Relaxed structures from a DFT study of SiF4 adsorbed on Si-terminated tetragonal WSi2(112)

They can include metastable forms and reference structures, such as a clean host or a free molecule. Learned potentials proposed many of the starting structures, and made any amorphous part.

A slab (F4Si61W24), relaxed in rev-vdW-DF2 with the first 48 atoms held:
89
Lattice="12.8777 0 0 -3.2607 9.6582 0 0 0 27.5" pbc="T T F"
Si 3.079 3.092 6
Si 9.518 3.092 6
Si -0.154 6.311 6
Si 6.285 6.311 6
Si 3.051 9.531 6
Si 9.49 9.531 6
Si 5.51 2.3 6.67
Si 11.949 2.3 6.67
Si 2.276 5.519 6.67
Si 8.715 5.519 6.67
Si -0.957 8.739 6.67
Si 5.482 8.739 6.67
W 1.479 1.485 7.322
W 7.918 1.485 7.322
W 4.685 4.705 7.322
W 11.124 4.705 7.322
W 1.451 7.924 7.322
W 7.89 7.924 7.322
Si 3.887 0.671 7.973
Si 10.326 0.671 7.973
Si 0.654 3.89 7.973
Si 7.093 3.89 7.973
Si 3.86 7.109 7.973
Si 10.299 7.109 7.973
Si 3.085 3.098 8.643
Si 9.524 3.098 8.643
Si -0.148 6.317 8.643
Si 6.29 6.317 8.643
Si 3.057 9.537 8.643
Si 9.496 9.537 8.643
W 5.493 2.283 9.294
W 11.932 2.283 9.294
W 2.26 5.503 9.294
W 8.699 5.503 9.294
W -0.973 8.722 9.294
W 5.465 8.722 9.294
Si 1.462 1.468 9.946
Si 7.901 1.468 9.946
Si 4.668 4.688 9.946
Si 11.107 4.688 9.946
Si 1.435 7.907 9.946
Si 7.874 7.907 9.946
Si 3.893 0.676 10.616
Si 10.332 0.676 10.616
Si 0.66 3.896 10.616
Si 7.099 3.896 10.616
Si 3.866 7.115 10.616
Si 10.304 7.115 10.616
W 3.077 3.091 11.269
W 9.516 3.091 11.269
W -0.156 6.31 11.269
W 6.282 6.31 11.268
W 3.049 9.53 11.269
W 9.488 9.529 11.267
Si 5.508 2.297 11.881
Si 11.947 2.296 11.882
Si 2.274 5.516 11.881
Si 8.713 5.516 11.881
Si -0.959 8.735 11.88
Si 5.482 8.734 11.878
Si 1.453 1.469 12.772
Si 7.892 1.469 12.767
Si 4.659 4.688 12.771
Si 11.097 4.687 12.771
Si 1.425 7.906 12.77
Si 7.863 7.905 12.774
W 3.919 0.701 13.176
W 10.359 0.7 13.176
W 0.686 3.92 13.176
W 7.125 3.919 13.176
W 3.892 7.14 13.176
W 10.331 7.139 13.176
Si 3.058 3.096 13.884
Si 9.496 3.095 13.885
Si -0.175 6.316 13.883
Si 6.263 6.317 13.883
Si 3.026 9.536 13.883
Si 9.472 9.536 13.876
Si 5.488 2.424 14.393
Si 11.923 2.428 14.394
Si 2.256 5.641 14.392
Si 8.692 5.645 14.393
Si -0.98 8.863 14.391
Si 5.446 8.876 14.384
F 7.332 7.802 17.21
F 9.431 9.291 17.244
F 10.368 0.687 17.573
Si 7.995 9.077 17.854
F 8.121 8.864 19.408

A slab (F4Si61W24), relaxed in rev-vdW-DF2 with the first 48 atoms held:
89
Lattice="12.8777 0 0 -3.2607 9.6582 0 0 0 27.5" pbc="T T F"
Si 3.079 3.092 6
Si 9.518 3.092 6
Si -0.154 6.311 6
Si 6.285 6.311 6
Si 3.051 9.531 6
Si 9.49 9.531 6
Si 5.51 2.3 6.67
Si 11.949 2.3 6.67
Si 2.276 5.519 6.67
Si 8.715 5.519 6.67
Si -0.957 8.739 6.67
Si 5.482 8.739 6.67
W 1.479 1.485 7.322
W 7.918 1.485 7.322
W 4.685 4.705 7.322
W 11.124 4.705 7.322
W 1.451 7.924 7.322
W 7.89 7.924 7.322
Si 3.887 0.671 7.973
Si 10.326 0.671 7.973
Si 0.654 3.89 7.973
Si 7.093 3.89 7.973
Si 3.86 7.109 7.973
Si 10.299 7.109 7.973
Si 3.085 3.098 8.643
Si 9.524 3.098 8.643
Si -0.148 6.317 8.643
Si 6.29 6.317 8.643
Si 3.057 9.537 8.643
Si 9.496 9.537 8.643
W 5.493 2.283 9.294
W 11.932 2.283 9.294
W 2.26 5.503 9.294
W 8.699 5.503 9.294
W -0.973 8.722 9.294
W 5.465 8.722 9.294
Si 1.462 1.468 9.946
Si 7.901 1.468 9.946
Si 4.668 4.688 9.946
Si 11.107 4.688 9.946
Si 1.435 7.907 9.946
Si 7.874 7.907 9.946
Si 3.893 0.676 10.616
Si 10.332 0.676 10.616
Si 0.66 3.896 10.616
Si 7.099 3.896 10.616
Si 3.866 7.115 10.616
Si 10.304 7.115 10.616
W 3.077 3.089 11.268
W 9.516 3.09 11.27
W -0.156 6.309 11.27
W 6.283 6.309 11.271
W 3.049 9.528 11.271
W 9.488 9.528 11.269
Si 5.504 2.299 11.882
Si 11.944 2.299 11.881
Si 2.271 5.518 11.881
Si 8.71 5.518 11.881
Si -0.963 8.739 11.878
Si 5.477 8.738 11.881
Si 1.464 1.454 12.765
Si 7.904 1.455 12.763
Si 4.673 4.676 12.762
Si 11.109 4.674 12.762
Si 1.439 7.893 12.76
Si 7.876 7.894 12.763
W 3.917 0.705 13.178
W 10.356 0.704 13.177
W 0.685 3.923 13.177
W 7.123 3.924 13.177
W 3.89 7.143 13.177
W 10.329 7.143 13.177
Si 3.089 3.053 13.879
Si 9.527 3.051 13.886
Si -0.145 6.266 13.886
Si 6.294 6.271 13.887
Si 3.059 9.489 13.888
Si 9.5 9.489 13.886
Si -0.727 2.212 14.387
Si 5.714 2.213 14.388
Si 2.483 5.429 14.385
Si 8.914 5.436 14.386
Si -0.745 8.641 14.376
Si 5.679 8.656 14.386
F 1.373 0.739 17.246
F 2.771 2.9 17.203
F 3.931 0.629 17.562
Si 2.632 1.469 17.848
F 2.443 1.621 19.403

A slab (F4Si61W24), relaxed in rev-vdW-DF2 with the first 48 atoms held:
89
Lattice="12.8777 0 0 -3.2607 9.6582 0 0 0 27.5" pbc="T T F"
Si 3.079 3.092 6
Si 9.518 3.092 6
Si -0.154 6.311 6
Si 6.285 6.311 6
Si 3.051 9.531 6
Si 9.49 9.531 6
Si 5.51 2.3 6.67
Si 11.949 2.3 6.67
Si 2.276 5.519 6.67
Si 8.715 5.519 6.67
Si -0.957 8.739 6.67
Si 5.482 8.739 6.67
W 1.479 1.485 7.322
W 7.918 1.485 7.322
W 4.685 4.705 7.322
W 11.124 4.705 7.322
W 1.451 7.924 7.322
W 7.89 7.924 7.322
Si 3.887 0.671 7.973
Si 10.326 0.671 7.973
Si 0.654 3.89 7.973
Si 7.093 3.89 7.973
Si 3.86 7.109 7.973
Si 10.299 7.109 7.973
Si 3.085 3.098 8.643
Si 9.524 3.098 8.643
Si -0.148 6.317 8.643
Si 6.29 6.317 8.643
Si 3.057 9.537 8.643
Si 9.496 9.537 8.643
W 5.493 2.283 9.294
W 11.932 2.283 9.294
W 2.26 5.503 9.294
W 8.699 5.503 9.294
W -0.973 8.722 9.294
W 5.465 8.722 9.294
Si 1.462 1.468 9.946
Si 7.901 1.468 9.946
Si 4.668 4.688 9.946
Si 11.107 4.688 9.946
Si 1.435 7.907 9.946
Si 7.874 7.907 9.946
Si 3.893 0.676 10.616
Si 10.332 0.676 10.616
Si 0.66 3.896 10.616
Si 7.099 3.896 10.616
Si 3.866 7.115 10.616
Si 10.304 7.115 10.616
W 3.077 3.09 11.271
W 9.516 3.089 11.269
W -0.156 6.309 11.268
W 6.283 6.309 11.27
W 3.05 9.528 11.271
W 9.489 9.528 11.27
Si 5.505 2.299 11.881
Si 11.942 2.3 11.878
Si 2.271 5.519 11.882
Si 8.71 5.518 11.881
Si -0.962 8.738 11.881
Si 5.477 8.738 11.881
Si 1.466 1.454 12.759
Si 7.904 1.456 12.763
Si 4.671 4.675 12.763
Si 11.108 4.673 12.765
Si 1.439 7.895 12.762
Si 7.876 7.893 12.762
W 3.918 0.705 13.177
W 10.357 0.704 13.177
W 0.684 3.924 13.178
W 7.123 3.924 13.178
W 3.89 7.143 13.177
W 10.33 7.142 13.177
Si 9.527 3.05 13.886
Si 3.086 3.05 13.888
Si -0.144 6.272 13.879
Si 6.294 6.271 13.886
Si 3.061 9.491 13.887
Si 9.5 9.485 13.886
Si -0.716 2.202 14.376
Si 5.707 2.217 14.386
Si 2.482 5.431 14.387
Si 8.918 5.431 14.386
Si -0.75 8.649 14.386
Si 5.681 8.655 14.386
F 11.077 4.049 17.211
F -0.262 6.112 17.239
F 0.74 3.762 17.556
Si -0.505 4.679 17.846
F -0.704 4.807 19.402

A slab (F4Si61W24), relaxed in rev-vdW-DF2 with the first 48 atoms held:
89
Lattice="12.8777 0 0 -3.2607 9.6582 0 0 0 27.5" pbc="T T F"
Si 3.079 3.092 6
Si 9.518 3.092 6
Si -0.154 6.311 6
Si 6.285 6.311 6
Si 3.051 9.531 6
Si 9.49 9.531 6
Si 5.51 2.3 6.67
Si 11.949 2.3 6.67
Si 2.276 5.519 6.67
Si 8.715 5.519 6.67
Si -0.957 8.739 6.67
Si 5.482 8.739 6.67
W 1.479 1.485 7.322
W 7.918 1.485 7.322
W 4.685 4.705 7.322
W 11.124 4.705 7.322
W 1.451 7.924 7.322
W 7.89 7.924 7.322
Si 3.887 0.671 7.973
Si 10.326 0.671 7.973
Si 0.654 3.89 7.973
Si 7.093 3.89 7.973
Si 3.86 7.109 7.973
Si 10.299 7.109 7.973
Si 3.085 3.098 8.643
Si 9.524 3.098 8.643
Si -0.148 6.317 8.643
Si 6.29 6.317 8.643
Si 3.057 9.537 8.643
Si 9.496 9.537 8.643
W 5.493 2.283 9.294
W 11.932 2.283 9.294
W 2.26 5.503 9.294
W 8.699 5.503 9.294
W -0.973 8.722 9.294
W 5.465 8.722 9.294
Si 1.462 1.468 9.946
Si 7.901 1.468 9.946
Si 4.668 4.688 9.946
Si 11.107 4.688 9.946
Si 1.435 7.907 9.946
Si 7.874 7.907 9.946
Si 3.893 0.676 10.616
Si 10.332 0.676 10.616
Si 0.66 3.896 10.616
Si 7.099 3.896 10.616
Si 3.866 7.115 10.616
Si 10.304 7.115 10.616
W 3.077 3.089 11.269
W 9.516 3.09 11.271
W -0.156 6.309 11.27
W 6.283 6.309 11.268
W 3.05 9.528 11.27
W 9.488 9.528 11.271
Si 5.503 2.3 11.878
Si 11.943 2.299 11.881
Si 2.272 5.518 11.881
Si 8.71 5.519 11.882
Si -0.962 8.738 11.881
Si 5.477 8.738 11.881
Si 1.465 1.456 12.763
Si 7.905 1.455 12.759
Si 4.669 4.673 12.766
Si 11.109 4.675 12.763
Si 1.437 7.893 12.762
Si 7.878 7.895 12.761
W 3.918 0.704 13.177
W 10.356 0.705 13.177
W 0.684 3.924 13.178
W 7.123 3.924 13.178
W 3.891 7.142 13.177
W 10.329 7.143 13.177
Si 3.088 3.05 13.886
Si 9.525 3.051 13.888
Si -0.145 6.271 13.886
Si 6.295 6.272 13.879
Si 3.061 9.485 13.886
Si 9.499 9.491 13.887
Si -0.732 2.217 14.386
Si 5.722 2.202 14.376
Si 2.478 5.432 14.387
Si 8.919 5.432 14.388
Si 5.689 8.649 14.385
Si -0.758 8.655 14.386
F 4.572 3.939 17.239
F 5.917 6.133 17.205
F 7.132 3.892 17.56
Si 5.812 4.698 17.846
F 5.617 4.842 19.401

A slab (F4Si61W24), relaxed in rev-vdW-DF2 with the first 48 atoms held:
89
Lattice="12.8777 0 0 -3.2607 9.6582 0 0 0 27.5" pbc="T T F"
Si 3.079 3.092 6
Si 9.518 3.092 6
Si -0.154 6.311 6
Si 6.285 6.311 6
Si 3.051 9.531 6
Si 9.49 9.531 6
Si 5.51 2.3 6.67
Si 11.949 2.3 6.67
Si 2.276 5.519 6.67
Si 8.715 5.519 6.67
Si -0.957 8.739 6.67
Si 5.482 8.739 6.67
W 1.479 1.485 7.322
W 7.918 1.485 7.322
W 4.685 4.705 7.322
W 11.124 4.705 7.322
W 1.451 7.924 7.322
W 7.89 7.924 7.322
Si 3.887 0.671 7.973
Si 10.326 0.671 7.973
Si 0.654 3.89 7.973
Si 7.093 3.89 7.973
Si 3.86 7.109 7.973
Si 10.299 7.109 7.973
Si 3.085 3.098 8.643
Si 9.524 3.098 8.643
Si -0.148 6.317 8.643
Si 6.29 6.317 8.643
Si 3.057 9.537 8.643
Si 9.496 9.537 8.643
W 5.493 2.283 9.294
W 11.932 2.283 9.294
W 2.26 5.503 9.294
W 8.699 5.503 9.294
W -0.973 8.722 9.294
W 5.465 8.722 9.294
Si 1.462 1.468 9.946
Si 7.901 1.468 9.946
Si 4.668 4.688 9.946
Si 11.107 4.688 9.946
Si 1.435 7.907 9.946
Si 7.874 7.907 9.946
Si 3.893 0.676 10.616
Si 10.332 0.676 10.616
Si 0.66 3.896 10.616
Si 7.099 3.896 10.616
Si 3.866 7.115 10.616
Si 10.304 7.115 10.616
W 3.077 3.09 11.271
W 9.516 3.09 11.271
W -0.156 6.309 11.272
W 6.282 6.309 11.271
W 3.049 9.528 11.271
W 9.489 9.528 11.269
Si 5.504 2.299 11.881
Si 11.943 2.299 11.882
Si 2.271 5.518 11.881
Si 8.709 5.52 11.877
Si -0.962 8.738 11.88
Si 5.477 8.738 11.882
Si 1.466 1.456 12.761
Si 7.904 1.455 12.762
Si 4.671 4.675 12.764
Si 11.111 4.674 12.759
Si 1.438 7.894 12.762
Si 7.876 7.894 12.765
W 3.917 0.704 13.177
W 10.357 0.704 13.176
W 0.684 3.923 13.178
W 7.124 3.923 13.177
W 3.89 7.143 13.178
W 10.329 7.143 13.177
Si 9.527 3.046 13.887
Si 3.088 3.052 13.887
Si -0.147 6.269 13.889
Si 6.294 6.269 13.889
Si 3.06 9.49 13.887
Si 9.5 9.49 13.882
Si -0.724 2.208 14.389
Si 5.71 2.216 14.385
Si 2.475 5.436 14.386
Si 8.926 5.422 14.372
Si -0.751 8.651 14.383
Si 5.683 8.654 14.388
F 8.589 8.653 17.006
F -2.154 7.276 17.453
F 8.402 6.177 17.691
Si 9.226 7.506 17.879
F 9.18 7.931 19.394
